Relaxed structures: R-3m Pt3Te4(0001) on Im-3m W(110)

4 cells of Pt3Te4(0001) on 8 of W(110), with [10-10] along [3-31]; the film is strained by +3.8% and −1.7% in the plane and −1.0% along its normal. The learned potential PET-MAD placed the film on the substrate, for up to three pairs of terminations. DFT then relaxed up to 6 Å on each side of the interface, with the rest of the substrate held and the rest of the film rigid, and the same atoms of each slab alone.

The interface (12 Pt, 16 Te and 48 W atoms), relaxed in r2SCAN+rVV10:
76
Lattice="-4.5594 5.1584 0 -6.3832 -5.1584 0 0 0 35.84" pbc="T T F"
W -5.47 -3.866 6.509
W -9.118 -1.287 6.509
W -6.382 -1.287 6.509
W -3.647 -1.287 6.509
W -7.294 1.292 6.509
W -4.559 1.292 6.509
W -1.823 1.292 6.509
W -5.47 3.871 6.509
W -6.382 -5.157 8.66
W -7.294 -2.578 8.66
W -4.558 -2.578 8.66
W -8.206 0.001 8.66
W -5.47 0.001 8.66
W -2.734 0.001 8.66
W -6.382 2.58 8.66
W -3.646 2.58 8.66
W -5.471 -3.869 10.888
W -9.119 -1.29 10.888
W -6.383 -1.29 10.888
W -3.647 -1.29 10.888
W -7.295 1.29 10.888
W -4.559 1.29 10.888
W -1.824 1.29 10.888
W -5.471 3.869 10.888
W -7.286 -2.576 13.122
W -4.554 -2.574 13.125
W -8.199 0.006 13.12
W -5.463 0.005 13.127
W -2.729 0.004 13.129
W -0.001 0.002 13.121
W -6.378 2.583 13.132
W -3.646 2.581 13.12
W -5.462 -3.871 15.337
W -9.113 -1.281 15.319
W -6.372 -1.271 15.356
W -3.628 -1.281 15.378
W -7.282 1.305 15.363
W -4.553 1.285 15.369
W -1.812 1.307 15.355
W -5.464 3.862 15.383
W -7.285 -2.561 17.523
W -4.548 -2.586 17.516
W -8.184 0.007 17.524
W -5.468 -0.007 17.548
W -3.648 2.6 17.535
W -10.903 0.027 17.558
W -2.706 0.033 17.576
W -6.368 2.595 17.622
Te -3.585 -1.348 19.85
Te -6.852 -3.893 20.009
Te -7.386 0.046 20.082
Te -4.183 2.649 20.142
Pt -5.864 -1.709 21.284
Pt -9.714 -0.371 21.327
Pt -2.699 0.831 21.311
Pt -6.512 2.207 21.259
Pt -4.269 -3.38 22.702
Pt -8.171 -2.131 22.72
Pt -1.077 -0.828 22.738
Pt -4.989 0.443 22.726
Te -6.553 -3.818 23.903
Te -3.368 -1.227 23.881
Te -7.301 0.011 23.932
Te -4.085 2.582 23.928
Te -5.724 -1.662 26.586
Te -9.6 -0.373 26.586
Te -2.532 0.917 26.586
Te -6.408 2.207 26.586
Pt -8.042 -2.091 27.954
Pt -4.851 0.488 27.954
Pt -8.726 1.777 27.954
Pt -5.535 4.357 27.954
Te -6.479 -3.806 29.336
Te -3.288 -1.227 29.336
Te -7.163 0.063 29.336
Te -3.972 2.642 29.336

The strained slab of R-3m Pt3Te4(0001) alone (12 Pt and 16 Te atoms), relaxed in r2SCAN+rVV10:
28
Lattice="-4.5594 5.1584 0 -6.3832 -5.1584 0 0 0 22.4" pbc="T T F"
Te -6.657 -3.817 6.581
Te -3.466 -1.237 6.581
Te -7.341 0.052 6.581
Te -4.15 2.631 6.581
Pt -5.761 -1.657 7.766
Pt -9.637 -0.368 7.766
Pt -2.57 0.922 7.766
Pt -6.445 2.211 7.766
Pt -8.066 -2.12 9.225
Pt -4.874 0.459 9.225
Pt -8.75 1.749 9.225
Pt -5.558 4.328 9.225
Te -6.487 -3.831 10.42
Te -3.296 -1.252 10.42
Te -7.171 0.037 10.42
Te -3.98 2.617 10.42
Te -5.621 -1.655 13.087
Te -9.497 -0.365 13.087
Te -2.429 0.924 13.087
Te -6.305 2.214 13.087
Pt -7.939 -2.084 14.455
Pt -4.748 0.495 14.455
Pt -8.623 1.785 14.455
Pt -5.432 4.364 14.455
Te -6.377 -3.799 15.837
Te -3.185 -1.22 15.837
Te -7.061 0.07 15.837
Te -3.869 2.649 15.837

The interface (12 Pt, 16 Te and 48 W atoms), relaxed in r2SCAN+rVV10:
76
Lattice="-4.5594 5.1584 0 -6.3832 -5.1584 0 0 0 35.84" pbc="T T F"
W -5.47 -3.866 6.561
W -9.118 -1.287 6.561
W -6.382 -1.287 6.561
W -3.647 -1.287 6.561
W -7.294 1.292 6.561
W -4.559 1.292 6.561
W -1.823 1.292 6.561
W -5.47 3.871 6.561
W -6.382 -5.157 8.712
W -7.294 -2.578 8.712
W -4.558 -2.578 8.712
W -8.206 0.001 8.712
W -5.47 0.001 8.712
W -2.734 0.001 8.712
W -6.382 2.58 8.712
W -3.646 2.58 8.712
W -5.471 -3.869 10.94
W -9.119 -1.29 10.94
W -6.383 -1.29 10.94
W -3.647 -1.29 10.94
W -7.295 1.29 10.94
W -4.559 1.29 10.94
W -1.824 1.29 10.94
W -5.471 3.869 10.94
W -6.381 -5.155 13.175
W -7.291 -2.581 13.179
W -4.564 -2.577 13.181
W -8.209 0.002 13.18
W -5.468 0.001 13.176
W -2.74 0.002 13.172
W -6.384 2.578 13.171
W -3.648 2.583 13.173
W -5.466 -3.866 15.432
W -9.115 -1.284 15.412
W -6.38 -1.285 15.425
W -3.648 -1.304 15.426
W -7.296 1.286 15.405
W -4.559 1.299 15.401
W -1.833 1.286 15.396
W -5.475 3.876 15.391
W -7.298 -2.595 17.592
W -4.561 -2.569 17.641
W -8.197 0.001 17.634
W -5.459 0.019 17.581
W -2.726 0.015 17.624
W -0.012 -0.002 17.591
W -6.391 2.591 17.594
W -3.665 2.578 17.597
Te -6.259 -1.34 19.87
Te -9.762 0.101 20.037
Te -3.123 1.397 20.088
Te -6.813 2.735 20.245
Pt -4.592 -2.892 21.502
Pt -8.475 -1.662 21.602
Pt -1.449 -0.307 21.619
Pt -5.362 0.96 21.583
Te -6.888 -3.343 22.883
Te -3.856 -0.746 22.924
Te -7.612 0.498 22.935
Te -4.441 3.164 22.922
Te -6.142 -1.144 25.515
Te -10.018 0.146 25.515
Te -2.951 1.436 25.515
Te -6.826 2.725 25.515
Pt -4.566 -2.859 26.718
Pt -8.441 -1.569 26.718
Pt -1.374 -0.28 26.718
Pt -5.25 1.01 26.718
Pt -6.877 -3.287 28.174
Pt -3.686 -0.707 28.174
Pt -7.561 0.582 28.174
Pt -4.37 3.161 28.174
Te -5.981 -1.134 29.351
Te -9.857 0.156 29.351
Te -2.79 1.446 29.351
Te -6.665 2.735 29.351

The strained slab of R-3m Pt3Te4(0001) alone (12 Pt and 16 Te atoms), relaxed in r2SCAN+rVV10:
28
Lattice="-4.5594 5.1584 0 -6.3832 -5.1584 0 0 0 22.4" pbc="T T F"
Te -6.167 -1.194 6.607
Te -10.043 0.095 6.607
Te -2.976 1.385 6.607
Te -6.851 2.674 6.607
Pt -4.611 -2.909 7.982
Pt -8.486 -1.619 7.982
Pt -1.419 -0.329 7.982
Pt -5.295 0.96 7.982
Te -6.93 -3.338 9.341
Te -3.738 -0.759 9.341
Te -7.614 0.531 9.341
Te -4.422 3.11 9.34
Te -6.052 -1.167 11.999
Te -9.927 0.123 11.999
Te -2.86 1.412 11.999
Te -6.735 2.702 11.999
Pt -4.475 -2.882 13.201
Pt -8.35 -1.592 13.201
Pt -1.283 -0.303 13.201
Pt -5.159 0.987 13.201
Pt -6.786 -3.31 14.658
Pt -3.595 -0.731 14.658
Pt -7.47 0.559 14.658
Pt -4.279 3.138 14.658
Te -5.89 -1.157 15.834
Te -9.766 0.133 15.834
Te -2.699 1.422 15.834
Te -6.574 2.712 15.834
